Relaxed point defects in ScTaO4 (P2/c)

Each is one defect in a periodic cell, named by the atoms that it adds and removes. Nearby atoms may have rearranged, and its site needn't be the most stable one. Unless it was free, the lattice is the bulk crystal's, which may come from another functional.

Cr in place of one Sc atom (CrO64Sc15Ta16, charge +3), loosely relaxed in r2SCAN:
96
Lattice="9.613 -5.6896 -0.0004 -9.613 -5.6896 0.0004 0.252 -5.6896 -10.2183" pbc="T T T"
O -3.126 -14.821 -9.856
O -3.236 -9.095 -9.906
O 1.596 -9.109 -9.897
O -3.428 -11.977 -9.773
O 1.318 -15.053 -9.7
O 1.352 -12.061 -9.74
O 6.17 -12.022 -9.73
O 1.322 -6.293 -9.653
Ta -2.172 -13.127 -9.053
Ta -2.186 -7.52 -8.954
Cr 0.221 -16.084 -8.937
Sc 0.221 -10.351 -8.943
Sc -4.612 -10.335 -8.944
Sc 5.056 -10.334 -8.942
Ta 2.63 -7.52 -8.93
Ta 2.619 -13.12 -8.83
O -0.885 -15.048 -8.184
O -5.728 -12.021 -8.153
O -0.879 -6.295 -8.229
O -0.909 -12.061 -8.145
O 3.873 -11.976 -8.111
O -6.047 -9.132 -8.029
O -1.153 -9.109 -7.988
O 3.678 -9.096 -7.979
O 6.504 -7.99 -7.4
O 1.212 -4.963 -7.415
O 1.521 -13.591 -7.29
O -3.271 -7.928 -7.34
O 1.554 -7.912 -7.324
O -3.492 -10.737 -7.204
O 1.33 -10.712 -7.19
O 6.161 -10.728 -7.19
Sc 0.152 -12.337 -6.357
Ta -2.255 -9.552 -6.387
Ta -7.055 -9.535 -6.372
Ta 2.579 -9.539 -6.379
Sc -4.615 -6.697 -6.361
Sc 0.117 -6.723 -6.425
Sc 4.998 -6.723 -6.418
Ta 7.333 -9.53 -6.324
O -0.947 -5.013 -5.666
O -5.824 -10.752 -5.63
O -0.999 -10.713 -5.569
O 3.827 -10.733 -5.599
O -6.04 -7.982 -5.484
O -1.227 -7.927 -5.437
O 3.608 -7.928 -5.423
O 8.393 -7.935 -5.443
O -3.336 -9.152 -4.775
O 6.285 -9.181 -4.791
O -8.154 -9.148 -4.804
O 1.491 -9.129 -4.769
O 1.268 -6.307 -4.705
O 1.251 -12.029 -4.596
O -3.552 -6.362 -4.608
O 6.06 -6.368 -4.645
Ta 2.469 -7.494 -3.868
Sc -4.71 -10.413 -3.831
Sc 0.114 -10.37 -3.818
Sc 4.903 -10.416 -3.834
Ta -2.299 -7.551 -3.827
Ta -7.124 -7.549 -3.835
Ta 7.334 -7.495 -3.799
Sc 0.076 -4.68 -3.849
O -5.869 -6.362 -3.057
O -1.059 -6.341 -3.071
O -1.077 -11.998 -2.963
O 3.743 -6.369 -3.021
O -6.088 -9.152 -2.89
O -1.27 -9.151 -2.861
O 3.521 -9.181 -2.877
O -1.301 -3.44 -2.898
O -3.381 -7.982 -2.182
O 1.411 -7.934 -2.223
O 6.196 -7.928 -2.243
O 1.418 -2.234 -2.227
O -3.636 -5.044 -2.067
O 1.189 -5.021 -2.097
O 1.14 -10.702 -2.001
O 6.015 -5.064 -2.034
Ta -2.359 -9.544 -1.286
Ta 2.474 -9.528 -1.349
Sc -4.804 -6.7 -1.304
Sc 0.039 -6.646 -1.309
Ta 2.445 -3.863 -1.278
Ta -2.388 -3.85 -1.287
Sc 4.806 -6.723 -1.248
Sc 0.069 -1.028 -1.237
O -5.972 -5.038 -0.475
O -1.14 -5.023 -0.476
O 3.681 -5.048 -0.461
O -1.328 -7.902 -0.378
O -1.028 -10.661 -0.256
O 3.297 -7.992 -0.266
O -1.362 -2.225 -0.342
O 3.462 -2.239 -0.325

Cr in place of one Sc atom (CrO64Sc15Ta16, charge -1, atomic moments summing to 3.5 μB), loosely relaxed in r2SCAN:
96
Lattice="9.613 -5.6896 -0.0004 -9.613 -5.6896 0.0004 0.252 -5.6896 -10.2183" pbc="T T T"
O -3.211 -14.83 -9.891
O 1.608 -14.826 -9.877
O -3.208 -9.146 -9.894
O 1.603 -9.148 -9.885
O 1.399 -6.363 -9.751
O -3.428 -12.044 -9.728
O 1.372 -12.032 -9.737
O 6.175 -12.031 -9.746
Ta 2.606 -13.239 -8.951
Cr 0.222 -16.154 -8.944
Ta -2.163 -13.239 -8.932
Sc -4.579 -10.385 -8.938
Sc 0.222 -10.376 -8.942
Sc 5.022 -10.385 -8.947
Ta -2.182 -7.52 -8.944
Ta 2.626 -7.521 -8.939
O 3.871 -12.045 -8.157
O -5.732 -12.03 -8.138
O -0.93 -12.031 -8.147
O -0.953 -6.358 -8.139
O -1.167 -14.823 -8.006
O -5.96 -9.141 -7.993
O -1.16 -9.146 -7.999
O 3.65 -9.149 -7.99
O 1.558 -13.591 -7.308
O -3.278 -7.938 -7.334
O 1.54 -7.925 -7.327
O 6.333 -7.922 -7.326
O -3.492 -10.724 -7.171
O 1.306 -10.717 -7.18
O 6.113 -10.724 -7.185
O 1.284 -4.995 -7.233
Sc 0.16 -12.384 -6.386
Ta -7.074 -9.549 -6.405
Ta -2.241 -9.536 -6.389
Ta 2.56 -9.541 -6.387
Ta 7.386 -9.54 -6.421
Sc -4.658 -6.696 -6.397
Sc 0.151 -6.667 -6.411
Sc 4.961 -6.693 -6.382
O -5.818 -10.723 -5.591
O -0.998 -10.724 -5.59
O 3.804 -10.727 -5.589
O -0.993 -5.033 -5.588
O -6.025 -7.934 -5.435
O -1.22 -7.926 -5.444
O 3.589 -7.937 -5.435
O 8.398 -7.928 -5.44
O -8.142 -9.14 -4.78
O -3.333 -9.137 -4.779
O 1.47 -9.141 -4.777
O 6.284 -9.132 -4.781
O 1.25 -12.034 -4.627
O -3.56 -6.345 -4.629
O 1.254 -6.347 -4.639
O 6.057 -6.339 -4.623
Sc -4.711 -10.369 -3.833
Sc 0.095 -10.378 -3.828
Sc 4.902 -10.359 -3.833
Ta -7.109 -7.525 -3.832
Ta -2.312 -7.525 -3.834
Ta 2.499 -7.533 -3.828
Ta 7.304 -7.533 -3.838
Sc 0.095 -4.688 -3.839
O -1.064 -12.037 -3.029
O -5.862 -6.346 -3.036
O -1.059 -6.345 -3.039
O 3.747 -6.34 -3.043
O -6.09 -9.138 -2.887
O -1.281 -9.14 -2.886
O 3.519 -9.133 -2.885
O -1.28 -3.451 -2.888
O -3.397 -7.934 -2.23
O 1.405 -7.929 -2.225
O 6.215 -7.936 -2.229
O 1.411 -2.238 -2.221
O 1.184 -10.723 -2.079
O -3.614 -5.036 -2.076
O 1.188 -5.034 -2.075
O 6.008 -5.033 -2.074
Ta -2.348 -9.548 -1.26
Sc -4.764 -6.697 -1.267
Sc 0.031 -6.694 -1.279
Sc 4.842 -6.693 -1.284
Ta -2.369 -3.851 -1.278
Ta 2.432 -3.848 -1.277
Sc 0.04 -0.979 -1.255
Ta 2.416 -9.541 -1.245
O -5.923 -5.035 -0.481
O -1.116 -5.028 -0.485
O 3.683 -5.036 -0.495
O -1.092 -10.685 -0.435
O -1.367 -7.902 -0.357
O 3.47 -7.923 -0.339
O 3.472 -2.251 -0.331
O -1.348 -2.236 -0.338

Cr in place of one Sc atom (CrO64Sc15Ta16, charge -3), loosely relaxed in r2SCAN:
96
Lattice="9.613 -5.6896 -0.0004 -9.613 -5.6896 0.0004 0.252 -5.6896 -10.2183" pbc="T T T"
O -3.222 -14.827 -9.888
O 1.576 -14.825 -9.853
O -3.25 -9.17 -9.915
O 1.611 -9.166 -9.874
O 6.119 -12.063 -9.754
O -3.417 -12.048 -9.722
O 1.363 -12.038 -9.718
O 1.445 -6.295 -9.538
Ta -2.149 -13.269 -8.951
Sc 5.03 -10.42 -8.959
Cr 0.214 -16.334 -8.925
Ta 2.582 -13.274 -8.915
Sc -4.599 -10.416 -8.904
Sc 0.218 -10.386 -8.933
Ta -2.237 -7.571 -8.92
Ta 2.668 -7.566 -8.947
O -1.011 -6.298 -8.332
O -5.681 -12.062 -8.113
O -0.928 -12.04 -8.146
O 3.853 -12.05 -8.147
O -1.139 -14.83 -8.022
O -1.175 -9.168 -7.991
O 3.685 -9.167 -7.954
O -5.957 -9.136 -7.976
O 1.562 -13.562 -7.262
O -3.312 -7.96 -7.287
O 1.547 -7.936 -7.315
O 6.354 -7.924 -7.324
O 1.305 -4.881 -7.302
O -3.486 -10.734 -7.15
O 1.293 -10.711 -7.166
O 6.121 -10.741 -7.192
Sc 0.166 -6.545 -6.563
Sc 0.148 -12.374 -6.379
Ta -7.075 -9.545 -6.353
Ta -2.242 -9.532 -6.365
Ta 2.548 -9.525 -6.377
Ta 7.387 -9.536 -6.446
Sc -4.689 -6.69 -6.379
Sc 4.969 -6.706 -6.364
O -5.804 -10.746 -5.572
O -0.997 -10.721 -5.56
O 3.795 -10.722 -5.573
O -0.998 -5.026 -5.601
O -1.234 -7.892 -5.485
O -6.032 -7.926 -5.399
O 3.588 -7.95 -5.416
O 8.406 -7.924 -5.438
O -3.33 -9.15 -4.755
O 6.285 -9.133 -4.798
O 1.474 -9.165 -4.743
O 1.245 -6.361 -4.666
O 1.459 -3.446 -4.728
O 1.238 -12.039 -4.611
O -3.566 -6.334 -4.625
O 6.07 -6.345 -4.608
Ta -2.297 -7.521 -3.865
Sc 0.086 -4.721 -3.855
Sc -4.716 -10.392 -3.824
Sc 0.097 -10.409 -3.792
Sc 4.901 -10.342 -3.825
Ta -7.133 -7.519 -3.782
Ta 2.466 -7.533 -3.828
Ta 7.33 -7.534 -3.822
O -1.058 -12.051 -2.984
O -1.054 -6.353 -3.035
O -5.865 -6.332 -3.023
O 3.726 -6.344 -3.041
O -6.102 -9.148 -2.893
O -1.278 -9.137 -2.917
O 3.513 -9.134 -2.852
O -1.291 -3.477 -2.906
O -3.402 -7.925 -2.249
O 1.389 -7.924 -2.214
O 6.209 -7.949 -2.234
O 1.415 -2.202 -2.162
O 5.986 -5.053 -2.076
O -3.611 -5.032 -2.076
O 1.179 -5.033 -2.086
O 1.181 -10.715 -2.044
Ta -2.358 -9.545 -1.291
Sc -4.742 -6.686 -1.269
Sc 0.036 -6.687 -1.263
Sc 4.827 -6.706 -1.282
Ta -2.364 -3.836 -1.27
Ta 2.424 -3.843 -1.284
Ta 2.414 -9.534 -1.206
Sc 0.018 -0.86 -1.087
O -5.937 -5.049 -0.456
O -1.11 -5.024 -0.481
O 3.669 -5.043 -0.499
O -1.126 -10.579 -0.353
O -1.381 -7.875 -0.385
O 3.492 -2.268 -0.361
O 3.445 -7.923 -0.325
O -1.362 -2.25 -0.336

Cr in place of one Sc atom (CrO64Sc15Ta16, charge +2, atomic moments summing to 0.9 μB), loosely relaxed in r2SCAN:
96
Lattice="9.613 -5.6896 -0.0004 -9.613 -5.6896 0.0004 0.252 -5.6896 -10.2183" pbc="T T T"
O -3.144 -14.82 -9.866
O -3.222 -9.093 -9.905
O 1.596 -9.108 -9.887
O 1.439 -15.006 -9.752
O -3.429 -11.976 -9.77
O 1.356 -12.059 -9.741
O 6.18 -12.021 -9.736
O 1.328 -6.281 -9.657
Ta -2.187 -13.14 -9.052
Ta -2.172 -7.511 -8.959
Cr 0.218 -16.095 -8.927
Ta 2.603 -13.174 -8.862
Sc 0.224 -10.362 -8.949
Sc 5.043 -10.351 -8.949
Sc -4.605 -10.327 -8.945
Ta 2.63 -7.508 -8.934
O -0.91 -15.072 -8.18
O -0.911 -12.075 -8.153
O -5.72 -12.021 -8.151
O -0.854 -6.289 -8.241
O 3.859 -12.002 -8.133
O -5.981 -9.116 -7.985
O -1.146 -9.11 -8.001
O 3.675 -9.098 -7.988
O 6.491 -7.99 -7.391
O 1.259 -4.956 -7.355
O 1.532 -13.592 -7.284
O -3.252 -7.911 -7.344
O 1.56 -7.906 -7.323
O -3.483 -10.728 -7.205
O 1.321 -10.704 -7.19
O 6.152 -10.73 -7.196
Sc 0.157 -12.343 -6.369
Ta -7.047 -9.543 -6.382
Ta -2.246 -9.538 -6.395
Ta 2.578 -9.535 -6.387
Sc -4.639 -6.705 -6.374
Sc 0.144 -6.7 -6.413
Sc 4.995 -6.71 -6.409
Ta 7.325 -9.539 -6.326
O -0.956 -5.016 -5.653
O -5.81 -10.753 -5.615
O -0.997 -10.71 -5.584
O 3.821 -10.73 -5.604
O -6.034 -7.962 -5.456
O 8.391 -7.937 -5.454
O -1.224 -7.917 -5.446
O 3.615 -7.936 -5.416
O -8.139 -9.152 -4.788
O 6.279 -9.183 -4.79
O -3.334 -9.145 -4.787
O 1.49 -9.132 -4.779
O 1.269 -6.33 -4.676
O 1.246 -12.031 -4.609
O 6.064 -6.365 -4.644
O -3.562 -6.35 -4.619
Sc -4.705 -10.398 -3.825
Sc 0.112 -10.362 -3.831
Sc 4.867 -10.395 -3.821
Ta -7.127 -7.543 -3.836
Ta -2.313 -7.534 -3.833
Ta 2.486 -7.52 -3.839
Ta 7.336 -7.5 -3.811
Sc 0.089 -4.687 -3.847
O -5.872 -6.355 -3.053
O -1.063 -6.334 -3.067
O -1.072 -12.003 -2.986
O 3.748 -6.361 -3.022
O 3.495 -9.167 -2.851
O -6.088 -9.145 -2.881
O -1.276 -9.145 -2.883
O -1.298 -3.443 -2.905
O -3.388 -7.962 -2.204
O 1.396 -7.936 -2.217
O 6.202 -7.927 -2.249
O 1.412 -2.234 -2.221
O -3.639 -5.035 -2.072
O 1.187 -5.021 -2.087
O 1.164 -10.728 -2.048
O 6.017 -5.058 -2.046
Ta -2.342 -9.547 -1.287
Ta 2.417 -9.543 -1.276
Sc -4.798 -6.699 -1.31
Sc 0.034 -6.656 -1.306
Sc 4.809 -6.723 -1.253
Ta 2.439 -3.854 -1.274
Ta -2.387 -3.847 -1.292
Sc 0.059 -1 -1.243
O -5.966 -5.041 -0.475
O -1.137 -5.016 -0.481
O 3.684 -5.037 -0.473
O -1.351 -7.885 -0.384
O -1.357 -2.221 -0.353
O -1.022 -10.632 -0.347
O 3.348 -7.974 -0.281
O 3.457 -2.228 -0.327

Cr in place of one Sc atom (CrO160Sc39Ta40, charge +1, atomic moments summing to 1.8 μB), relaxed in r2SCAN:
240
Lattice="-14.5454 0 5.1097 -9.487 11.3792 -5.1087 -9.487 -11.3792 -5.1087" pbc="T T T"
Cr -18.999 0.919 -8.951
Ta -16.611 -1.822 -8.927
O -20.103 -0.583 -8.216
O -15.369 -0.641 -8.137
O -20.276 2.117 -8.123
O -15.593 -3.427 -7.998
O -15.604 2.242 -7.986
O -22.472 -2.215 -7.337
O -17.692 -2.227 -7.32
O -17.981 0.729 -7.296
O -17.688 3.481 -7.272
O -22.69 0.645 -7.197
Sc -14.262 -6.701 -6.392
Ta -16.669 -3.86 -6.378
Ta -21.458 -3.846 -6.389
Ta -11.866 -3.848 -6.388
Sc -23.871 -1.005 -6.386
Sc -19.075 -0.994 -6.401
Sc -14.268 -1.01 -6.383
Ta -21.433 1.824 -6.421
Ta -16.693 1.832 -6.38
Ta -11.862 1.835 -6.383
Sc -19.07 4.715 -6.365
Sc -14.263 4.68 -6.373
O -20.221 -5.032 -5.587
O -15.416 -5.038 -5.592
O -10.613 -5.022 -5.589
O -29.874 0.644 -5.571
O -20.197 0.647 -5.605
O -15.448 0.642 -5.597
O -25.023 0.655 -5.595
O -10.612 0.657 -5.59
O -15.415 6.347 -5.586
O -10.61 6.347 -5.59
O -10.839 -7.902 -5.495
O -20.43 3.435 -5.467
O -10.835 9.153 -5.45
O -15.639 -7.933 -5.435
O -25.255 -2.235 -5.437
O -20.441 -2.227 -5.443
O -15.642 -2.25 -5.433
O -10.84 -2.235 -5.439
O -25.252 3.443 -5.437
O -15.648 3.432 -5.439
O -10.838 3.451 -5.437
O -12.933 -9.135 -4.791
O -17.757 -3.455 -4.775
O -22.551 -3.438 -4.789
O -12.953 -3.442 -4.781
O -27.381 2.248 -4.785
O -22.529 2.216 -4.821
O -17.761 2.237 -4.771
O -12.952 2.247 -4.776
O -12.934 7.954 -4.772
O -17.965 -0.647 -4.661
O -17.98 -6.345 -4.624
O -13.153 -6.343 -4.635
O -22.781 -0.652 -4.626
O -13.179 -0.65 -4.627
O -32.456 -0.587 -4.557
O -27.601 -0.643 -4.623
O -22.781 5.015 -4.639
O -17.973 5.049 -4.612
O -13.172 5.042 -4.622
Ta -11.889 -7.52 -3.885
Sc -14.32 -10.363 -3.835
Ta -16.732 -7.525 -3.83
Ta -7.147 -7.514 -3.767
Sc -23.94 -4.662 -3.839
Sc -19.132 -4.695 -3.819
Sc -14.324 -4.682 -3.829
Sc -9.521 -4.679 -3.831
Ta -26.343 -1.822 -3.831
Ta -21.533 -1.831 -3.829
Ta -16.736 -1.837 -3.832
Ta -11.925 -1.829 -3.832
Ta -7.117 -1.829 -3.829
Sc -28.753 1.015 -3.823
Sc -23.929 1.017 -3.837
Sc -19.128 0.998 -3.827
Sc -14.335 1.008 -3.837
Sc -9.52 1.011 -3.831
Ta -21.522 3.84 -3.847
Ta -26.343 3.855 -3.829
Ta -16.727 3.859 -3.826
Ta -11.922 3.859 -3.827
Ta -7.118 3.859 -3.833
Sc -19.134 6.714 -3.822
Sc -14.323 6.71 -3.83
Sc -9.52 6.7 -3.831
Ta -16.729 9.556 -3.83
Ta -11.915 9.561 -3.842
O -25.101 -6.33 -3.051
O -20.295 -6.367 -3.02
O -15.466 -6.356 -3.039
O -10.655 -6.366 -3.036
O -5.888 -6.338 -3.022
O -20.277 -0.656 -3.036
O -15.486 -0.656 -3.038
O -10.677 -0.651 -3.034
O -5.863 -0.651 -3.035
O -25.093 -0.642 -3.041
O -25.096 5.035 -3.036
O -20.287 5.031 -3.049
O -15.476 5.039 -3.037
O -10.676 5.044 -3.032
O -5.868 5.041 -3.038
O -15.474 10.735 -3.039
O -15.698 -9.133 -2.876
O -20.509 -3.451 -2.884
O -15.709 -3.455 -2.884
O -25.321 -3.436 -2.884
O -10.903 -3.449 -2.885
O -6.089 -3.443 -2.88
O -25.324 2.241 -2.886
O -20.508 2.237 -2.89
O -15.705 2.244 -2.881
O -10.898 2.248 -2.876
O -6.089 2.246 -2.885
O -20.522 7.941 -2.873
O -15.701 7.943 -2.88
O -10.875 7.969 -2.882
O -20.544 -9.168 -2.844
O -12.932 -7.965 -2.26
O -22.644 -7.945 -2.193
O -17.826 -7.937 -2.223
O -17.821 -2.251 -2.228
O -27.436 -2.237 -2.227
O -22.621 -2.239 -2.225
O -13.016 -2.246 -2.226
O -8.201 -2.236 -2.223
O -27.437 3.446 -2.224
O -22.624 3.441 -2.248
O -17.819 3.45 -2.223
O -13.008 3.456 -2.216
O -8.204 3.45 -2.224
O -17.819 9.144 -2.225
O -18.053 -10.725 -2.065
O -18.051 -5.059 -2.054
O -27.658 -5.033 -2.074
O -22.85 -5.025 -2.079
O -13.229 -5.049 -2.072
O -8.427 -5.023 -2.074
O -18.037 0.647 -2.074
O -27.665 0.659 -2.067
O -22.845 0.656 -2.075
O -13.243 0.658 -2.072
O -8.429 0.656 -2.071
O -27.658 6.342 -2.068
O -22.853 6.348 -2.074
O -8.431 6.346 -2.071
O -18.046 6.351 -2.067
O -13.227 6.361 -2.073
Ta -21.629 -9.557 -1.255
Ta -16.794 -9.548 -1.275
Sc -24.008 -6.664 -1.296
Sc -19.224 -6.728 -1.255
Sc -14.367 -6.727 -1.293
Ta -21.595 -3.853 -1.276
Ta -16.794 -3.871 -1.277
Ta -11.993 -3.852 -1.276
Ta -7.176 -3.849 -1.273
Sc -24.003 -1.004 -1.28
Sc -19.192 -1.013 -1.272
Sc -14.395 -1.012 -1.28
Sc -9.584 -1.006 -1.274
Sc -4.773 -1.01 -1.279
Ta -21.596 1.834 -1.276
Ta -16.794 1.834 -1.277
Ta -11.991 1.835 -1.275
Ta -7.179 1.835 -1.278
Sc -23.998 4.679 -1.28
Sc -19.201 4.69 -1.28
Sc -14.387 4.691 -1.274
Sc -9.588 4.679 -1.272
Ta -26.404 7.521 -1.282
Ta -21.615 7.532 -1.273
Ta -16.794 7.531 -1.276
Sc -19.202 10.37 -1.275
O -20.36 -5.051 -0.477
O -15.54 -5.056 -0.495
O -10.737 -5.023 -0.474
O -15.55 0.648 -0.479
O -20.344 0.657 -0.479
O -10.742 0.655 -0.478
O -5.922 0.658 -0.484
O -20.359 6.359 -0.479
O -15.541 6.352 -0.485
O -1.061 0.728 -0.365
O -20.668 -7.973 -0.29
O -15.766 -2.251 -0.325
O -20.571 -2.248 -0.325
O -10.966 -2.238 -0.327
O -6.15 -2.238 -0.325
O -15.767 3.45 -0.33
O -10.965 3.443 -0.303
O -20.579 3.455 -0.335
O -20.6 9.162 -0.323
O -22.684 -3.451 0.333
O -17.878 -3.454 0.331
O -13.078 -3.45 0.332
O -8.266 -3.438 0.332
O -22.689 2.248 0.325
O -17.882 2.244 0.328
O -13.079 2.237 0.34
O -8.264 2.241 0.334
O -17.886 7.944 0.328
O -22.711 7.967 0.33
O -22.815 -9.28 0.473
O -22.935 -6.375 0.485
O -18.124 -6.356 0.489
O -22.911 -0.652 0.482
O -18.101 -0.656 0.485
O -13.31 -0.655 0.485
O -8.494 -0.645 0.487
O -3.671 -0.64 0.475
O -22.91 5.044 0.48
O -18.111 5.038 0.484
O -13.301 5.034 0.495
Sc -19.261 -4.677 1.277
Sc -14.455 -4.694 1.267
Ta -16.852 -1.837 1.279
Ta -12.054 -1.831 1.276
Sc -19.252 1.008 1.284
Sc -14.461 0.998 1.275
Sc -9.652 1.01 1.281
Ta -12.069 3.844 1.292
Ta -16.859 3.859 1.273
Sc -19.263 6.707 1.279
O -10.806 -0.653 2.075
O -15.622 -0.647 2.108
O -15.829 -3.453 2.223
O -15.827 2.238 2.22
O -17.945 -2.25 2.881
O -13.145 -2.228 2.891
O -17.938 3.432 2.887
O -18.139 0.642 3.044
O -13.391 0.649 3.055
Sc -14.512 -0.997 3.846
Ta -16.899 1.834 3.829
